Relaxed structures: amorphous SiO2/HfO2 with an oxide layer of 50% Ag and 50% La

Each slab has the added oxide between SiO2 below and HfO2 above. Learned potentials melted, quenched and relaxed it. DFT then relaxed only its middle, for up to 12 steps.

A slab (Ag4Hf24La4O104Si24), relaxed in r2SCAN:
160
Lattice="10.5 0 0 0 10.5 0 0 0 29" pbc="T T F"
O 4.413 2.258 5.341
O 3.94 5.146 5.391
O 2.058 3.404 5.53
O 4.41 7.723 5.645
O 5.436 10.142 5.732
O 2.868 0.084 5.802
O 1.858 6.798 5.8
O 9.622 7.086 5.849
Si 3.628 3.621 5.875
O 0.536 1.276 6.038
O 7.02 7.79 6.007
Si 4.308 0.776 6.09
Si 3.434 6.524 6.127
O 0.703 9.109 6.219
Si 5.616 8.594 6.296
O 10.113 3.799 6.37
Si 0.883 2.815 6.459
O 7.891 5.193 6.48
Si 0.564 7.515 6.477
Si 1.424 10.497 6.538
Si 8.194 6.815 6.601
Si 8.693 3.921 7.144
O 8.135 2.381 7.192
O 3.928 3.719 7.464
O 4.317 1.161 7.681
O 3.536 6.479 7.737
O 5.439 8.671 7.913
O 1.507 2.741 7.975
O 0.491 7.145 8.073
O 1.609 0.13 8.16
O 6.822 0.281 8.209
O 8.406 7.182 8.181
Si 4.563 2.6 8.418
Si 7.302 1.797 8.476
O 6.127 2.892 8.516
O 8.848 4.271 8.704
Si 1.221 1.483 8.962
Si 9.74 7.282 9.12
Si 6.03 9.64 9.063
O 10.135 1.598 9.188
Si 3.365 6.239 9.38
O 2.578 4.935 9.71
O 9.834 8.744 9.848
O 7.798 1.754 10.032
O 4.113 2.653 9.956
O 7.09 8.918 10.05
O 4.82 10.128 10.017
O 4.916 6.278 10.107
Si 8.778 4.722 10.228
O 2.557 7.519 10.158
O 9.664 6.111 10.288
O 1.926 1.383 10.393
Si 9.314 1.87 10.534
O 7.278 5.018 10.708
Si 3.16 2.159 11.136
O 9.444 3.436 11.086
Si 5.976 5.874 11.259
Si 9.942 9.469 11.306
O 9.762 0.622 11.491
Ag 1.286 4.861 11.461
Si 2.242 8.087 11.635
Si 4.588 10.072 11.625
Si 7.129 8.719 11.654
O 0.942 9.106 11.794
O 4.005 1.033 12.013
O 6.713 7.191 11.979
O 3.55 8.931 12.07
O 2.478 3.054 12.248
O 8.662 8.917 12.166
O 6.04 9.742 12.303
O 5.447 5.131 12.579
O 1.937 6.904 12.742
Ag 5.991 3.242 13.23
Ag 3.445 4.708 13.731
La 1.661 1.333 13.911
O 10.231 6.019 14.127
Si 1.176 6.773 14.232
O 6.549 1.581 14.275
La 7.734 6.007 14.449
O 3.26 10.484 14.509
O 10.18 0.172 14.7
O 1.069 8.281 14.801
O 3.567 2.6 14.86
Hf 4.888 0.926 15.171
O 8.198 8.132 15.204
La 8.626 1.784 15.338
O 0.888 3.12 15.304
O 8.7 4.135 15.264
O 1.982 5.834 15.29
O 5.587 9.588 15.616
Hf 9.951 9.004 15.787
Ag 3.131 8.873 16.035
Hf 10.462 4.791 16.055
Hf 2.743 3.205 16.596
O 6.925 6.237 16.612
O 8.257 10.273 16.622
Hf 6.838 8.617 16.738
O 10.162 6.827 16.816
O 4.937 1.759 16.984
O 2.192 1.415 17.233
O 4.077 4.606 17.322
O 1.347 4.364 17.512
O 0.279 9.689 17.538
O 9.097 1.949 17.695
O 5.262 7.576 17.662
O 9.191 4.631 17.941
Hf 5.695 5.51 18.117
La 2.136 6.396 18.148
O 8.319 8.508 18.344
O 2.887 8.857 18.431
O 5.882 9.924 18.391
Hf 9.04 10.471 18.51
Hf 1.882 0.151 18.629
O 6.507 3.463 18.565
Hf 9.063 6.613 18.57
Hf 5.54 1.458 18.79
Hf 8.421 3.179 19.034
Hf 4.698 8.548 19.25
O 7.249 6.031 19.422
O 4.109 6.41 19.429
O 0.188 0.76 19.494
O 3.754 0.786 19.454
O 7.487 1.127 19.456
O 0.262 6.404 19.481
O 2.012 2.383 21.075
O 5.513 2.381 21.072
O 9.014 2.381 21.073
O 2.012 7.634 21.082
O 5.512 7.632 21.077
O 9.017 7.631 21.08
O 2.014 5.108 21.274
O 5.513 5.107 21.273
O 9.016 5.106 21.272
O 2.015 10.356 21.272
O 5.515 10.355 21.269
O 9.018 10.354 21.272
Hf 0.266 0.97 21.559
Hf 3.765 0.97 21.557
Hf 7.267 0.969 21.557
Hf 0.265 6.222 21.566
Hf 3.764 6.222 21.565
Hf 7.266 6.219 21.563
Hf 2.014 3.634 22.66
Hf 5.514 3.632 22.658
Hf 9.015 3.632 22.659
Hf 2.015 8.886 22.665
Hf 5.515 8.885 22.661
Hf 9.017 8.884 22.663
O 0.262 2.338 23.031
O 3.767 2.339 23.028
O 7.264 2.34 23.026
O 0.263 7.589 23.041
O 3.77 7.591 23.037
O 7.262 7.591 23.032
O 0.265 4.779 23.088
O 3.763 4.78 23.088
O 7.264 4.78 23.086
O 0.267 10.031 23.088
O 3.764 10.033 23.085
O 7.266 10.032 23.084

A slab (Ag4Hf24La4O104Si24), relaxed in r2SCAN:
160
Lattice="10.5 0 0 0 10.5 0 0 0 29" pbc="T T F"
O 0.461 9.756 5.191
O 0.655 1.933 5.297
O 9.621 7.134 5.386
O 3.019 0.403 5.624
O 9.746 4.379 5.69
Si 1.363 0.512 5.801
Si 9.87 8.713 5.885
O 8.379 9.39 5.875
Si 10.28 2.947 6.281
Si 9.252 5.818 6.334
O 5.738 10.232 6.304
O 7.651 5.815 6.74
O 3.642 8.702 6.742
Si 4.124 10.233 6.681
O 8.962 2.128 6.819
O 4.944 6.432 6.818
Si 7.14 9.61 6.932
O 2.16 6.698 7.281
O 0.056 8.493 7.338
O 1.25 0.537 7.417
Si 6.43 6.566 7.532
Si 3.674 7.267 7.453
O 0.745 3.134 7.597
O 6.796 8.162 7.595
O 10.139 5.967 7.69
Si 0.728 7.141 7.933
O 7.773 0.113 8.045
O 4.055 0.388 8.175
Si 8.644 1.46 8.271
Si 0.999 1.764 8.454
O 3.961 7.389 9.048
O 10.058 1.433 9.109
O 6.143 5.999 9.054
O 7.635 2.336 9.206
O 2.237 1.883 9.478
O 1.231 7.415 9.459
O 8.421 7.361 9.497
Si 3.452 0.732 9.651
O 8.381 4.754 9.793
Si 7.563 6.17 9.999
Si 2.689 6.855 10.028
Ag 4.442 4.157 10.095
O 2.555 5.259 10.125
O 2.778 9.908 10.261
Si 7.914 3.344 10.457
Ag 9.231 8.87 10.546
O 4.415 1.378 10.811
La 0.632 3.843 11.057
O 6.496 3.686 11.261
O 9.993 0.04 11.428
O 9.049 2.857 11.443
O 2.988 7.586 11.478
O 7.108 6.213 11.583
Si 2.956 9.186 11.725
O 0.09 5.826 11.783
Ag 7.872 0.557 11.96
Si 6.341 4.973 12.311
Si 4.655 0.921 12.433
O 4.779 5.337 12.379
O 4.312 9.816 12.377
Si 0.468 0.13 12.657
O 1.107 1.659 12.659
O 1.706 9.576 12.652
O 2.359 3.874 12.831
O 6.076 1.345 13.025
Si 10.481 5.828 13.359
O 3.587 1.62 13.458
Si 2.202 2.453 13.605
O 7.703 9.128 13.748
O 6.952 4.761 13.79
Hf 3.407 5.453 13.803
O 10.067 4.308 13.883
O 9.58 7.022 14.01
O 10.206 10.386 14.066
O 1.39 6.092 14.179
O 4.027 7.23 14.645
Si 8.769 9.909 14.649
La 7.332 7.135 14.811
La 6.703 2.678 15.032
O 1.623 2.686 15.09
O 4.315 4.372 15.1
O 8.13 0.7 15.411
O 1.746 8.515 15.578
Hf 0.185 3.997 15.752
Hf 0.168 7.333 15.837
Si 3.337 8.212 15.751
O 9.103 8.871 15.902
O 4.113 9.597 15.969
O 9.261 5.58 16.113
Ag 1.461 0.419 16.55
O 1.301 5.639 16.628
O 9.653 2.692 16.807
O 6.848 3.963 17.128
O 6.831 6.615 17.208
O 3.445 7.341 17.151
O 6.583 9.263 17.202
O 3.433 1.403 17.297
O 6.47 1.373 17.259
La 4.725 5.241 17.284
Hf 8.15 0.012 17.457
Hf 4.916 0.042 17.561
O 10.295 7.509 17.785
Hf 8.364 5.237 17.906
O 10.133 0.143 17.992
O 2.55 4.184 18.184
Si 1.358 5.266 18.226
O 10.472 4.48 18.456
Hf 9.971 2.365 18.832
Hf 6.59 2.681 18.907
Hf 6.629 7.883 18.852
Hf 3.234 2.453 18.955
O 4.905 3.722 18.993
O 4.808 9.144 18.995
Hf 3.199 7.97 19.061
Hf 10.294 8.867 19.143
O 8.261 9.14 19.057
O 1.739 9.269 19.146
O 8.305 3.707 19.236
O 8.239 1.249 19.259
O 1.685 6.391 19.341
O 4.94 1.228 19.423
O 1.34 1.769 19.397
O 8.144 6.49 19.434
O 4.911 6.615 19.392
O 3.128 2.481 21.067
O 6.63 2.481 21.067
O 10.131 2.479 21.069
O 3.132 7.731 21.064
O 6.634 7.732 21.064
O 10.134 7.732 21.063
O 3.132 5.204 21.262
O 6.629 5.204 21.262
O 10.128 5.204 21.263
O 3.131 10.454 21.259
O 6.633 10.456 21.261
O 10.131 10.452 21.263
Hf 4.882 1.068 21.549
Hf 1.38 6.317 21.547
Hf 4.881 6.319 21.548
Hf 8.378 6.318 21.549
Hf 1.38 1.068 21.551
Hf 8.382 1.069 21.552
Hf 3.131 8.982 22.649
Hf 6.632 8.982 22.649
Hf 3.13 3.731 22.651
Hf 6.628 3.731 22.651
Hf 10.129 3.731 22.653
Hf 10.131 8.979 22.65
O 1.381 2.436 23.024
O 4.88 2.435 23.021
O 8.382 2.437 23.024
O 1.38 7.686 23.018
O 4.883 7.687 23.019
O 8.381 7.686 23.02
O 1.38 4.877 23.074
O 4.88 4.878 23.076
O 8.377 4.877 23.077
O 1.381 10.127 23.077
O 4.88 10.128 23.073
O 8.38 10.128 23.078

A slab (Ag4Hf24La4O104Si24), relaxed in r2SCAN:
160
Lattice="10.5 0 0 0 10.5 0 0 0 29" pbc="T T F"
O 3.448 8.718 5.137
O 0.634 7.739 5.292
O 6.03 9.548 5.267
O 8.596 8.468 5.626
O 4.009 0.845 5.734
Si 4.506 9.771 5.849
O 7.993 0.663 5.899
Si 2.166 7.961 5.863
O 9.42 3.087 6.017
Si 7.485 9.611 6.04
O 9.349 5.873 6.109
O 2.666 6.396 6.089
O 3.148 3.468 6.201
Si 9.773 7.464 6.182
O 10.472 0.589 6.283
Si 9.185 1.55 6.577
Si 3.411 1.947 6.796
Si 9.834 4.478 6.822
Si 2.521 4.906 6.797
O 0.948 4.583 6.971
O 1.863 9.152 6.978
Si 1.078 0.036 7.339
O 4.611 9.432 7.446
O 2.069 1.305 7.454
O 7.209 9.273 7.603
O 10.144 7.732 7.758
O 4.399 2.02 8.094
O 8.902 1.745 8.177
O 3.348 5.159 8.155
O 9.188 4.302 8.311
Si 5.838 8.989 8.401
O 0.243 10.16 8.679
O 6.812 3.374 8.76
O 5.655 7.423 8.789
Si 8.451 3.04 9.055
Si 10.348 8.629 9.136
Si 5.404 2.659 9.191
Si 3.679 5 9.731
O 5.524 9.789 9.733
O 1.167 7.964 9.847
O 4.181 3.46 10.038
O 9.001 8.582 10.094
O 6.055 1.724 10.329
O 5.02 5.651 10.365
Si 5.273 7.239 10.367
O 2.405 5.654 10.499
O 8.979 2.705 10.551
O 3.774 7.861 10.737
Si 2.241 7.262 10.832
Si 5.811 0.251 10.984
O 6.606 7.686 11.179
Si 7.904 8.706 11.317
O 7.242 10.185 11.524
O 10.436 0.459 11.568
Si 9.863 1.949 11.776
O 4.561 0.57 11.907
O 0.743 2.859 12.021
O 1.606 7.482 12.312
Ag 2.029 10.43 12.323
La 4.647 2.845 12.524
O 8.593 8.311 12.717
O 6.798 3.767 12.825
O 0.419 5.207 12.96
O 8.993 1.958 13.178
Si 1.218 3.812 13.236
O 2.821 4.165 13.256
O 5.154 5.874 13.277
Si 1.001 6.577 13.519
Si 6.507 5.099 13.709
O 3.485 9.687 13.824
O 7.856 6.028 13.868
Ag 10.338 0.332 14.055
Si 8.633 7.441 14.066
O 5.856 0.933 14.229
O 10.269 7.281 14.333
O 3.466 1.788 14.42
Si 4.325 0.395 14.511
O 2.147 6.48 14.644
O 0.816 3.249 14.701
La 7.546 2.368 14.909
Hf 3.919 5.416 14.901
O 5.929 4.376 15.099
O 8.214 8.123 15.447
Ag 6.328 9.145 15.49
O 1.368 0.377 15.602
La 2.406 8.759 15.692
Hf 2.036 2.224 15.911
O 4.364 7.05 15.94
O 4.353 10.33 16.062
O 3.404 4.008 16.27
Ag 9.746 0.225 17.13
O 8.397 2.195 17.205
La 9.613 7.065 17.267
O 0.707 2.316 17.533
O 0.627 8.848 17.477
O 3.199 1.752 17.626
O 8.324 5.099 17.565
O 0.459 5.17 17.654
O 5.695 1.894 17.761
O 5.609 5.306 17.811
O 5.877 8.957 17.807
Hf 4.69 7.175 17.934
Hf 4.45 3.56 18.032
O 3.281 8.777 18.016
Hf 4.448 0.106 18.137
Hf 9.62 3.607 18.061
O 3.118 6.201 18.517
O 8.18 0.074 19.011
O 8.166 7.257 19.056
Hf 7.152 1.824 19.188
Hf 7.088 5.327 19.208
Hf 1.587 9.051 19.244
Hf 1.772 1.861 19.262
O 2.924 3.63 19.322
Hf 1.607 5.321 19.291
Hf 7.133 8.943 19.369
O 2.97 0.186 19.531
O 8.242 3.532 19.553
O 0.479 0.192 19.716
O 5.725 3.623 19.722
O 0.681 7.173 19.71
O 5.727 0.175 19.771
O 0.392 3.559 19.767
O 5.713 7.124 19.757
O 1.64 1.896 21.4
O 6.889 1.886 21.401
O 1.642 5.384 21.395
O 6.891 5.388 21.398
O 1.642 8.887 21.399
O 6.892 8.882 21.4
O 4.364 1.885 21.594
O 9.612 1.89 21.591
O 4.366 5.385 21.591
O 9.615 5.388 21.588
O 4.366 8.884 21.591
O 9.617 8.891 21.594
Hf 0.23 0.141 21.884
Hf 5.481 0.135 21.885
Hf 0.233 3.639 21.881
Hf 5.481 3.637 21.884
Hf 0.233 7.137 21.879
Hf 5.484 7.135 21.884
Hf 2.896 1.887 22.983
Hf 8.146 1.887 22.984
Hf 2.897 5.385 22.98
Hf 8.149 5.386 22.981
Hf 2.897 8.884 22.982
Hf 8.147 8.885 22.983
O 1.603 0.142 23.353
O 4.043 0.134 23.407
O 6.853 0.136 23.354
O 9.294 0.138 23.409
O 1.605 3.643 23.357
O 4.046 3.635 23.408
O 6.856 3.639 23.354
O 9.297 3.637 23.407
O 1.605 7.136 23.351
O 4.046 7.135 23.408
O 6.856 7.137 23.358
O 9.297 7.136 23.404

A slab (Ag4Hf24La4O104Si24), relaxed in r2SCAN:
160
Lattice="10.5 0 0 0 10.5 0 0 0 29" pbc="T T F"
O 6.463 9.793 5.303
O 0.962 0.732 5.357
O 8.982 10.395 5.364
O 8.366 7.775 5.541
O 3.79 0.089 5.585
O 9.45 2.54 5.605
O 7.145 3.904 5.684
O 9.337 5.275 5.914
Si 7.912 9.303 5.882
Si 9.97 1.032 5.964
O 4.889 5.607 5.987
O 4.597 8.189 6.031
Si 5.062 9.721 6.141
Si 2.286 0.317 6.221
O 4.737 3.018 6.227
Si 8.681 3.822 6.252
Si 5.747 4.28 6.419
Si 9.066 6.73 6.596
Si 4.341 6.861 6.892
O 0.046 7.358 6.926
O 1.889 9.407 6.932
O 2.49 1.681 7.094
O 2.732 6.909 7.238
Si 3.699 2.698 7.417
Si 1.471 7.931 7.49
O 7.829 9.237 7.516
O 9.979 0.842 7.58
O 5.452 10.163 7.68
O 8.748 3.639 7.872
O 8.011 6.479 7.856
O 3.157 4.156 7.957
O 6.177 4.528 7.97
O 5.326 6.929 8.202
O 4.516 2.015 8.636
O 0.675 4.201 8.596
Si 6.609 5.971 8.576
Si 6.807 9.943 8.57
O 7.745 0.681 9.105
Si 9.385 0.812 9.088
Si 9.735 3.651 9.144
O 1.525 7.998 9.127
Si 2.192 4.242 9.252
O 10.068 2.159 9.609
O 6.312 9.066 9.828
O 2.36 5.626 10.043
Ag 1.845 10.236 10.007
Si 4.051 2.041 10.213
O 2.681 3.028 10.215
O 6.519 6.396 10.165
O 10.005 10.31 10.23
Si 2.409 7.216 10.305
O 3.971 7.673 10.359
O 8.906 4.132 10.469
O 3.676 0.521 10.635
Si 5.613 7.754 10.613
O 5.271 2.344 11.194
O 1.552 7.565 11.617
Si 9.945 0.294 11.867
O 8.991 1.643 11.909
Si 9.028 3.3 11.917
O 5.85 8.167 12.136
La 5.444 0.295 12.24
O 10.477 3.762 12.434
O 0.933 0.612 12.466
Ag 7.839 7.261 12.645
O 9.316 9.54 12.601
O 7.792 3.742 12.88
Si 1.03 7.139 13.117
O 2.649 2.464 13.233
O 9.972 6.773 13.37
O 3.457 10.394 13.414
Si 2.203 0.923 13.512
Hf 1.476 3.998 13.64
O 2.019 5.922 13.582
O 6.165 1.769 14.048
O 1.217 8.435 14.077
Si 6.906 3.227 14.178
O 5.833 4.405 14.531
Hf 9.626 8.946 14.556
O 8.572 0.177 14.892
O 1.692 0.867 15.056
O 0.48 3.725 15.227
O 8.217 7.712 15.153
La 3.384 8.575 15.171
O 7.903 2.951 15.428
O 5.006 6.825 15.513
O 5.961 9.534 15.607
La 9.195 5.413 15.676
Hf 6.878 0.829 15.842
Si 5.522 5.298 15.88
La 10.167 1.557 16.222
O 0.016 9.557 16.229
Ag 3.385 1.205 16.343
O 6.976 5.743 16.496
Hf 6.649 7.85 16.508
O 4.529 4.567 16.903
O 0.005 6.876 16.992
O 5.29 1.254 17.226
O 3.122 8.721 17.292
O 8.133 0.979 17.384
O 9.439 4.519 17.828
O 8.306 8.315 17.795
Hf 10.315 8.92 18.073
O 0.07 0.58 18.346
O 5.786 7.991 18.352
O 2.154 4.923 18.508
Hf 0.416 5.808 18.588
Hf 4.177 4.664 18.9
O 6.226 5.035 19.085
O 1.244 7.843 19.07
Hf 5.35 1.198 19.207
Hf 3.309 8.214 19.178
Hf 8.584 1.062 19.345
O 6.962 2.423 19.317
Hf 8.005 4.36 19.374
Hf 7.342 8.419 19.542
Ag 1.768 0.99 19.57
O 6.8 10.286 19.557
O 4.202 2.792 19.757
O 9.257 6.178 19.846
O 4.022 6.455 19.83
O 9.232 9.577 19.836
O 4.079 9.975 19.819
O 9.409 2.806 19.914
O 2.799 1.074 21.517
O 8.052 1.08 21.503
O 2.8 4.564 21.523
O 8.053 4.576 21.503
O 2.802 8.062 21.516
O 8.055 8.074 21.5
O 0.077 1.076 21.712
O 5.323 1.076 21.7
O 0.078 4.574 21.715
O 5.325 4.574 21.706
O 0.081 8.076 21.707
O 5.326 8.072 21.696
Hf 4.205 2.824 22.002
Hf 9.462 2.826 21.994
Hf 4.208 6.322 22.001
Hf 9.463 6.326 21.99
Hf 4.21 9.822 21.994
Hf 9.464 9.826 21.991
Hf 1.545 1.072 23.103
Hf 6.793 1.076 23.085
Hf 1.543 4.571 23.108
Hf 6.797 4.576 23.088
Hf 1.545 8.071 23.101
Hf 6.796 8.075 23.082
O 0.393 2.823 23.532
O 2.836 2.816 23.481
O 5.645 2.826 23.522
O 8.084 2.829 23.46
O 0.392 6.326 23.528
O 2.835 6.32 23.476
O 5.645 6.329 23.522
O 8.085 6.33 23.454
O 0.394 9.823 23.529
O 2.837 9.817 23.464
O 5.645 9.826 23.515
O 8.084 9.826 23.452

A slab (Ag4Hf24La4O104Si24), relaxed in r2SCAN:
160
Lattice="10.5 0 0 0 10.5 0 0 0 29" pbc="T T F"
O 3.967 4.629 5.196
O 3.258 1.998 5.431
O 1.226 3.705 5.487
O 4.621 7.228 5.529
Si 2.859 3.557 5.791
O 6.643 5.344 5.859
Si 5.016 5.669 5.943
O 9.304 4.615 6.239
O 6.356 9.007 6.194
O 3.869 9.921 6.248
O 9.648 1.973 6.26
O 8.404 7.239 6.297
O 8.76 9.915 6.421
Si 10.417 3.417 6.47
Si 4.815 8.59 6.463
Si 8.084 5.656 6.624
Si 3.644 0.997 6.678
Si 7.81 8.662 6.826
Si 8.967 0.831 7.208
O 5.014 1.647 7.267
O 2.965 3.715 7.403
O 4.716 5.544 7.521
O 2.458 1.23 7.82
O 7.546 1.38 7.767
O 0.539 3.223 7.989
O 4.599 8.04 7.992
O 2.336 6.853 8.177
O 8.011 5.58 8.252
Si 6.07 1.26 8.414
Si 2.073 2.758 8.355
Si 3.93 6.607 8.419
O 9.85 0.458 8.503
O 7.625 8.585 8.459
O 5.637 10.237 8.782
O 10.43 6.488 8.976
O 0.984 8.976 9.068
Si 1.238 7.401 9.24
Si 8.948 6.071 9.498
Si 6.699 9.309 9.575
Si 0.384 10.378 9.575
O 5.872 2.091 9.759
O 2.375 3.35 9.817
O 4.105 6.191 9.982
O 1.476 0.862 10.154
O 8.684 7.381 10.445
O 7.542 10.418 10.479
O 8.675 4.872 10.561
O 6.303 8.209 10.739
O 1.838 7.216 10.763
O 10.104 9.909 10.972
Si 3.132 6.35 11.273
Si 2.19 3.404 11.402
Si 7.614 7.693 11.602
Si 8.699 10.306 11.617
O 0.641 2.963 11.854
Si 7.782 4.758 11.926
O 2.539 4.945 11.861
La 5.603 1.846 11.953
O 6.458 3.923 11.968
O 3.217 2.399 12.129
O 8.827 1.345 12.181
La 1.996 0.278 12.328
O 3.953 7.131 12.435
O 4.228 9.885 12.428
O 7.497 6.326 12.475
O 8.146 8.993 12.507
Si 9.793 2.588 12.728
O 8.901 3.955 12.869
Si 4.134 8.516 13.279
O 0.33 9.81 13.771
O 2.638 8.674 14.015
Ag 10.131 5.325 14.113
O 10.292 2.149 14.162
O 6.137 1.12 14.448
O 2.273 1.091 14.576
O 5.125 8.478 14.557
Ag 1.986 3.337 14.741
Si 1.159 8.794 14.702
O 0.487 7.367 14.944
O 6.798 3.7 15.273
Hf 0.122 0.722 15.562
Si 6.267 2.195 15.65
La 7.48 8.645 15.689
O 8.971 10.225 15.688
La 3.793 0.08 15.79
O 8.619 6.231 15.887
O 4.642 2.282 16.087
O 1.384 9.59 16.119
O 0.662 4.856 16.155
Ag 3.884 7.114 16.239
Hf 7.249 4.997 16.686
O 6.069 6.678 16.828
Hf 10.491 6.727 16.803
O 9.947 2.092 16.874
O 7.108 1.722 16.981
O 2.032 2.077 17.211
O 2.021 7.102 17.451
Hf 0.638 3.542 17.645
O 9.214 8.115 17.584
O 5.54 4.01 17.721
O 5.937 9.205 17.684
O 8.776 4.099 17.759
Hf 3.802 2.757 17.891
O 4.223 0.812 18.41
Hf 8.542 1.821 18.388
O 2.45 4.369 18.361
O 10.003 0.353 18.698
O 0.185 5.671 18.746
Hf 5.851 7.426 18.726
O 7.241 5.756 19.045
Hf 2.269 6.2 19.134
O 4.348 6.009 19.234
O 7.526 0.309 19.32
Ag 1.712 0.435 19.28
Hf 9.251 9.162 19.264
Hf 5.596 10.285 19.395
O 10.342 3.149 19.552
Hf 5.683 4.484 19.589
Hf 9.053 4.839 19.631
O 4.395 8.567 19.712
O 7.504 3.229 19.826
O 0.418 8.198 19.849
O 7.359 8.274 19.824
O 4.235 3.084 19.853
O 2.224 1.41 21.42
O 5.721 1.411 21.418
O 9.219 1.409 21.415
O 2.224 6.66 21.418
O 5.717 6.66 21.42
O 9.222 6.659 21.415
O 2.225 3.937 21.611
O 5.718 3.938 21.612
O 9.223 3.935 21.61
O 2.224 9.186 21.611
O 5.72 9.188 21.61
O 9.222 9.187 21.61
Hf 0.474 2.821 21.898
Hf 3.971 2.819 21.902
Hf 7.471 2.821 21.9
Hf 0.472 8.072 21.897
Hf 3.972 8.069 21.901
Hf 7.471 8.072 21.899
Hf 2.224 0.156 23.002
Hf 5.723 0.157 23.002
Hf 9.223 0.159 23
Hf 2.224 5.406 23.002
Hf 5.721 5.405 23.004
Hf 9.223 5.406 22.999
O 0.468 1.452 23.372
O 3.976 1.45 23.378
O 7.474 1.451 23.375
O 0.475 4.258 23.425
O 3.97 4.256 23.433
O 7.471 4.257 23.426
O 0.469 6.7 23.368
O 3.972 6.699 23.376
O 7.474 6.698 23.369
O 0.475 9.511 23.423
O 3.973 9.507 23.429
O 7.471 9.508 23.425

A slab (Ag4Hf24La4O104Si24), relaxed in r2SCAN:
160
Lattice="10.5 0 0 0 10.5 0 0 0 29" pbc="T T F"
O 2.502 4.258 5.078
O 5.231 5.897 5.301
O 10.445 3.09 5.497
Si 3.899 4.96 5.728
O 7.493 2.953 5.922
O 7.966 6.501 5.957
Si 1.437 3.488 6.091
O 4.702 3.563 6.056
Si 9.06 3.06 6.437
Si 6.396 6.218 6.444
O 0.376 6.528 6.47
O 3.147 6.063 6.701
O 2.119 2.193 6.756
Si 6.14 3.351 6.805
Si 9.309 6.097 6.84
O 9.16 4.525 7.082
O 5.918 7.503 7.3
O 6.425 4.864 7.382
Si 1.668 5.991 7.391
O 9.197 1.808 7.471
O 1.319 4.409 7.451
O 5.834 2.175 7.874
O 5.696 10.062 8.039
O 3.481 0.656 8.12
Si 2.323 1.757 8.308
O 9.209 6.753 8.288
Si 5.029 0.92 8.539
Si 6.169 8.598 8.46
O 7.749 8.847 8.651
O 0.892 1.212 8.83
O 1.892 6.64 8.87
Si 9.854 1.72 8.953
O 2.975 2.795 9.424
Si 8.781 7.857 9.391
O 9.833 3.229 9.508
O 5.623 7.787 9.764
O 9.057 0.769 9.97
O 9.919 8.84 9.976
O 4.989 1.247 10.131
Si 1.77 6.371 10.519
O 7.993 7.175 10.639
Si 3.68 2.056 10.718
O 0.829 5.04 10.711
Si 10.252 3.863 10.93
Si 6.414 6.842 10.87
O 6.487 5.213 11.021
Si 9.484 10.03 11.013
O 2.546 0.973 11.168
O 3.294 6.249 11.159
Ag 7.245 1.402 11.309
Ag 2.563 9.184 11.341
O 1.076 7.503 11.409
O 8.879 4.187 11.697
O 0.57 2.744 11.773
O 0.254 0.088 11.876
O 8.22 9.735 11.91
O 4.097 2.991 11.962
Si 1.262 1.328 12.188
O 5.58 7.284 12.193
Si 7.404 4.628 12.289
Si 4.044 6.714 12.579
O 5.461 0.895 12.82
O 6.608 3.265 12.78
Si 5.222 2.442 13.1
Ag 0.329 6.949 13.347
O 3.522 8.039 13.348
O 7.631 5.628 13.481
O 1.875 1.577 13.605
O 4.009 5.489 13.614
La 6.633 9.541 13.748
Ag 1.973 9.14 14.139
La 2.411 3.795 14.316
O 8.354 0.871 14.569
O 4.542 2.683 14.557
O 8.693 8.843 15.027
O 0.501 10.3 15.011
O 6.085 7.883 15.184
Si 9.399 10.262 15.176
O 10.261 6.254 15.272
La 7.882 6.511 15.606
O 5.98 0.584 15.661
O 2.197 5.608 15.837
La 4.262 6.796 15.868
O 2.35 2.3 16.146
Hf 4.197 1.351 16.2
O 5.777 5.185 16.484
Si 0.782 6.028 16.525
O 2.881 10.282 16.55
Hf 7.567 1.333 16.563
O 9.468 0.541 16.682
Hf 1.061 0.848 16.782
O 0.29 4.749 17.397
O 0.87 7.322 17.536
O 4.925 2.272 17.718
O 7.636 2.909 17.822
O 7.778 6.048 17.981
O 4.976 9.931 18.024
O 7.457 0.202 18.205
O 3.871 7.472 18.197
O 0.651 2.222 18.294
Hf 6.283 4.588 18.287
O 1.077 10.085 18.42
Hf 3.092 9.44 18.476
O 4.246 4.508 18.9
Si 6.191 10.072 19.057
Hf 0.554 4.269 19.277
O 3.068 0.693 19.551
Hf 4.257 2.415 19.639
Hf 0.636 7.448 19.569
Hf 7.93 1.858 19.732
O 1.941 5.782 19.728
O 9.8 5.927 19.739
Hf 7.916 7.008 19.72
O 6.051 6.045 19.831
Hf 3.949 6.293 19.763
Hf 0.892 1.11 19.881
O 6.511 8.696 19.857
O 9.474 0.701 20.056
O 5.969 0.825 20.055
O 6.16 3.292 20.117
O 9.43 8.407 20.11
O 2.284 3.117 20.16
O 9.453 3.322 20.164
O 2.428 8.434 20.161
O 0.743 2.045 21.791
O 4.24 2.045 21.791
O 7.742 2.047 21.79
O 0.744 7.295 21.793
O 4.242 7.295 21.794
O 7.745 7.296 21.793
O 0.748 4.572 21.987
O 4.247 4.571 21.987
O 7.748 4.574 21.985
O 0.747 9.821 21.986
O 4.246 9.821 21.987
O 7.747 9.822 21.984
Hf 2.497 3.457 22.277
Hf 5.997 3.458 22.274
Hf 9.497 3.459 22.274
Hf 2.496 8.707 22.278
Hf 5.996 8.709 22.276
Hf 9.496 8.708 22.277
Hf 0.747 0.794 23.375
Hf 4.247 0.794 23.375
Hf 7.748 0.794 23.373
Hf 0.749 6.043 23.377
Hf 4.249 6.042 23.377
Hf 7.748 6.043 23.376
O 2.493 2.087 23.75
O 5.994 2.088 23.746
O 9.494 2.088 23.746
O 5.995 7.337 23.748
O 2.5 4.895 23.802
O 5.999 4.896 23.8
O 9.498 4.896 23.8
O 2.494 7.337 23.752
O 9.497 7.338 23.75
O 2.498 10.145 23.801
O 5.998 10.146 23.8
O 9.497 10.146 23.8
